Ta8Ga2AlGeC4 (Imm2)

Ta8Ga2AlGeC4 was modelled from Ta4GaAlC2 (P-6m2; itself a constructed crystal) by replacing 50% of the Al by Ge in an ordered pattern.

VASP relaxed the cell in r2SCAN, with PBE PAW potentials (C, Al, Ga_d, Ge_d, Ta_pv), a 520 eV cutoff, Gaussian smearing of 0.1 eV. A copy was also relaxed with the machine-learned potential PET-OMAD-S.

Computing times, on virtual CPUs of a shared Intel Xeon server
Method | k-points | One run
r2SCAN (VASP) | 11×11×11 | 9.1 min on 16 CPUs
PET-OMAD-S | n/a | under 1 s on 1 CPU
One run is the wall time to compute the 16-atom cell from scratch, at fixed geometry with those k-points, plus any analysis of its bands, orbitals and charges, which differs between methods.

The formation energy's elemental references include diamond-cubic C. The density of states is a broadened average over interpolated bands, and can be 20% or more from the value at the Fermi level itself.

The crystal is orthorhombic (Imm2). Its primitive cell in POSCAR format:
Ta8Ga2AlGeC4
1.0
-3.1249 0 0
0 5.3886 0
1.5624 -2.6943 -13.4896
C Ge Al Ga Ta
4 1 1 2 8
Direct
0.375 0.0428 0.7501
0.8746 0.5404 0.7492
0.125 0.7927 0.2499
0.6254 0.2913 0.2508
0.75 0.0798 0.5
0.25 0.5892 0.5
0.9999 0.9985 0.9999
0.5001 0.4986 0.0001
0.8295 0.8309 0.659
0.3285 0.3269 0.657
0.6705 0.6719 0.341
0.1715 0.1699 0.343
0.9204 0.2541 0.8408
0.4202 0.7533 0.8403
0.5796 0.9133 0.1592
0.0798 0.413 0.1597

Property | r2SCAN | PET-OMAD-S
Formation energy (eV/atom) | −0.567 | −0.567
Volume per atom (Å³) | 14.20 | 14.03
Bulk modulus (GPa) | n/a | 187
Density of states within 0.4 eV of E_F (states/eV per atom) | 0.36 | n/a

It has no band gap in r2SCAN, and the states at the Fermi level are mainly Ta d.

At 0 K, PET-OMAD-S finds no imaginary vibration in a supercell of 64 atoms. Its r2SCAN energy of mixing from Ta4GaAlC2 and Ta4GaGeC2 in the P-6m2 structure is +13 meV/atom.